Relaxed crystal structures

LuNbO3 (Immm), relaxed in r2SCAN:
{"group": "Immm", "cell": {"a": 3.419, "b": 5.676, "c": 12.589}, "sites": [["Lu", "4i", 0, 0, 0.2955], ["Nb", "4g", 0, 0.2138, 0], ["O", "2b", 0, 0.5, 0.5], ["O", "2c", 0.5, 0.5, 0], ["O", "8l", 0, 0.2584, 0.1641]]}

LuNbO3 (P63/mcm), relaxed in r2SCAN:
{"group": "P6_3/mcm", "cell": {"a": 6.074, "c": 12.118}, "sites": [["Lu", "2b", 0, 0, 0], ["Lu", "4d", "1/3", "2/3", 0], ["Nb", "6g", 0.2594, 0, 0.25], ["O", "6g", 0.6204, 0, 0.25], ["O", "12k", 0.3335, 0, 0.0826]]}

LuNbO3 (R-3), relaxed in r2SCAN:
{"group": "R-3", "cell": {"a": 13.791, "c": 7.43}, "sites": [["Lu", "18f", 0.8872, 0.1653, 0.465], ["Nb", "18f", 0.0172, 0.124, 0.1589], ["O", "18f", 0.0457, 0.2644, 0.3266], ["O", "18f", 0.8788, 0.0184, 0.3265], ["O", "18f", 0.1415, 0.2393, -0.002]]}

LuNbO3 (Pnma), relaxed in r2SCAN:
{"group": "Pbnm", "cell": {"a": 5.701, "b": 5.185, "c": 16.688}, "sites": [["Lu", "8d", 0.0024, 0.2502, 0.0632], ["Nb", "4c", 0.8726, 0.3468, 0.25], ["Nb", "4c", 0.3744, 0.34, 0.25], ["O", "8d", 0.8785, 0.0172, 0.1721], ["O", "8d", 0.3766, 0.0034, 0.1711], ["O", "8d", 0.2497, 0.0052, 0.9993]]}

LuNbO3 (P-1), relaxed in r2SCAN:
{"group": "P-1", "cell": {"a": 5.626, "b": 5.245, "c": 8.513, "alpha": 83.21, "beta": 81.49, "gamma": 90.05}, "sites": [["Lu", "2i", -0.0283, 0.2328, 0.1273], ["Lu", "2i", 0.4715, 0.7182, 0.1292], ["Nb", "2i", 0.8747, 0.2854, 0.5016], ["Nb", "2i", 0.376, 0.2821, 0.4946], ["O", "2i", 0.9034, 0.9607, 0.3665], ["O", "2i", 0.4082, 0.942, 0.3606], ["O", "2i", 0.6659, 0.4481, 0.3236], ["O", "2i", 0.1636, 0.4406, 0.3208], ["O", "2i", 0.2499, 0.0014, 0.0004], ["O", "2i", 0.2513, 0.5013, -0.0007]]}

LuNbO3 (Pbca), relaxed in r2SCAN:
{"group": "Pbca", "cell": {"a": 5.703, "b": 5.187, "c": 16.668}, "sites": [["Lu", "8c", 0.0002, 0.2505, 0.0632], ["Nb", "8c", 0.8738, 0.3422, 0.252], ["O", "8c", 0.875, 0.0165, 0.1725], ["O", "8c", 0.38, 0.0024, 0.1707], ["O", "8c", 0.2496, 0.0053, 0.9998]]}

LuNbO3 (Pbcm), relaxed in r2SCAN:
{"group": "Pbcm", "cell": {"a": 5.169, "b": 16.572, "c": 5.692}, "sites": [["Lu", "4d", 0.0199, 0.0629, 0.25], ["Lu", "4d", 0.481, 0.0645, 0.75], ["Nb", "4d", 0.0933, 0.2529, 0.25], ["Nb", "4c", 0.5937, 0.25, 0], ["O", "4d", 0.7689, 0.1739, 0.25], ["O", "4d", 0.7535, 0.1714, 0.75], ["O", "8e", 0.2601, 0.169, 0.0027], ["O", "8e", 0.2505, 0.9925, -0.0006]]}

LuNbO3 (P1), relaxed in r2SCAN:
{"group": "P1", "cell": {"a": 11.655, "b": 8.722, "c": 8.446, "alpha": 85.38, "beta": 92.68, "gamma": 61.29}, "sites": [["Lu", "1a", 0, 0.9895, 0.126], ["Lu", "1a", 0.3479, 0.991, 0.1438], ["Lu", "1a", 0.666, 0.9824, 0.1468], ["Lu", "1a", 0.1671, 0.5099, 0.1563], ["Lu", "1a", 0.4978, 0.5052, 0.1554], ["Lu", "1a", 0.8333, 0.4896, 0.1593], ["Lu", "1a", 0.0705, 0.2769, 0.9274], ["Lu", "1a", 0.4011, 0.2857, 0.905], ["Lu", "1a", 0.7228, 0.274, 0.9108], ["Lu", "1a", 0.2325, 0.7859, 0.8841], ["Lu", "1a", 0.5683, 0.7685, 0.8882], ["Lu", "1a", 0.8992, 0.7647, 0.8902], ["Nb", "1a", 0.1135, 0.0871, 0.5243], ["Nb", "1a", 0.3632, 0.086, 0.5259], ["Nb", "1a", 0.6127, 0.0882, 0.5245], ["Nb", "1a", 0.8637, 0.0885, 0.5246], ["Nb", "1a", 0.112, 0.4219, 0.5269], ["Nb", "1a", 0.3637, 0.4206, 0.5267], ["Nb", "1a", 0.6135, 0.4222, 0.5272], ["Nb", "1a", 0.862, 0.4234, 0.5299], ["Nb", "1a", 0.114, 0.7509, 0.5243], ["Nb", "1a", 0.363, 0.7521, 0.522], ["Nb", "1a", 0.6132, 0.7549, 0.5131], ["Nb", "1a", 0.8635, 0.755, 0.5143], ["O", "1a", 0.1634, 0.0099, 0.0312], ["O", "1a", 0.4931, 0.012, 0.005], ["O", "1a", 0.8217, 0.0028, 0.0187], ["O", "1a", -0.0071, 0.5097, 0.0421], ["O", "1a", 0.3248, 0.5203, 0.0292], ["O", "1a", 0.6576, 0.5061, 0.0307], ["O", "1a", 0.2474, 0.2648, 0.036], ["O", "1a", 0.5746, 0.2567, 0.0452], ["O", "1a", 0.9061, 0.2575, 0.0224], ["O", "1a", 0.0745, 0.7624, 0.0027], ["O", "1a", 0.4094, 0.7654, 0.0128], ["O", "1a", 0.7418, 0.7519, 0.0159], ["O", "1a", 0.0179, -0.0048, 0.3744], ["O", "1a", 0.2672, -0.0036, 0.372], ["O", "1a", 0.516, -0.0021, 0.356], ["O", "1a", 0.7656, 0.0014, 0.3671], ["O", "1a", 0.0109, 0.3344, 0.3719], ["O", "1a", 0.2669, 0.3285, 0.3756], ["O", "1a", 0.5175, 0.3315, 0.3759], ["O", "1a", 0.7688, 0.3353, 0.3709], ["O", "1a", 0.0251, 0.6569, 0.3629], ["O", "1a", 0.2674, 0.6563, 0.3676], ["O", "1a", 0.5142, 0.6597, 0.3618], ["O", "1a", 0.7683, 0.6612, 0.3606], ["O", "1a", 0.0484, -0.0492, 0.6806], ["O", "1a", 0.2919, -0.0512, 0.681], ["O", "1a", 0.5439, -0.0495, 0.6714], ["O", "1a", 0.7932, -0.0467, 0.6734], ["O", "1a", 0.0419, 0.2894, 0.6778], ["O", "1a", 0.2935, 0.2883, 0.681], ["O", "1a", 0.5428, 0.2882, 0.6901], ["O", "1a", 0.7909, 0.2898, 0.6791], ["O", "1a", 0.0342, 0.6286, 0.6796], ["O", "1a", 0.2927, 0.6206, 0.6815], ["O", "1a", 0.544, 0.6284, 0.6776], ["O", "1a", 0.7896, 0.6336, 0.6747]]}

LuNbO3 (Ima2), relaxed in r2SCAN:
{"group": "Ima2", "cell": {"a": 5.692, "b": 16.572, "c": 5.169}, "sites": [["Lu", "4b", 0.25, 0.813, 0.02], ["Lu", "4b", 0.25, 0.1856, 0.4811], ["Nb", "4b", 0.25, 0.0029, 0.0924], ["Nb", "4a", 0, 0, 0.5928], ["O", "4b", 0.25, 0.9239, 0.768], ["O", "4b", 0.25, 0.0786, 0.7526], ["O", "8c", 0.0029, 0.919, 0.2592], ["O", "8c", -0.0005, 0.7425, 0.2503]]}

LuNbO3 (Pbcm), relaxed in r2SCAN+rVV10:
{"group": "Pbcm", "cell": {"a": 5.155, "b": 16.494, "c": 5.679}, "sites": [["Lu", "4d", 0.0215, 0.0629, 0.25], ["Lu", "4d", 0.4795, 0.0646, 0.75], ["Nb", "4d", 0.0931, 0.2529, 0.25], ["Nb", "4c", 0.5936, 0.25, 0], ["O", "4d", 0.7683, 0.1737, 0.25], ["O", "4d", 0.7543, 0.171, 0.75], ["O", "8e", 0.26, 0.1685, 0.0031], ["O", "8e", 0.2506, 0.992, -0.0006]]}

LuNbO3 (Pbca), relaxed in r2SCAN+rVV10:
{"group": "Pbca", "cell": {"a": 5.688, "b": 5.173, "c": 16.604}, "sites": [["Lu", "8c", 0.0002, 0.2505, 0.0633], ["Nb", "8c", 0.8739, 0.3424, 0.2521], ["O", "8c", 0.8744, 0.0162, 0.1722], ["O", "8c", 0.3798, 0.0035, 0.1703], ["O", "8c", 0.2495, 0.0052, 0.9998]]}

LuNbO3 (P21), relaxed in r2SCAN:
{"group": "P2_1", "cell": {"a": 5.692, "b": 5.169, "c": 8.39, "beta": 99.07}, "sites": [["Lu", "2a", 0.0293, 0, 0.1254], ["Lu", "2a", 0.4706, 0.0398, 0.8705], ["Nb", "2a", 0.1249, 0.9234, 0.5026], ["Nb", "2a", 0.3752, 0.4279, 0.5037], ["O", "2a", 0.0921, 0.2504, 0.3483], ["O", "2a", 0.1623, 0.2601, 0.6645], ["O", "2a", 0.2456, 0.7698, 0.9841], ["O", "2a", 0.2557, 0.2698, 0.0156], ["O", "2a", 0.3362, 0.7587, 0.3376], ["O", "2a", 0.414, 0.7657, 0.6552]]}
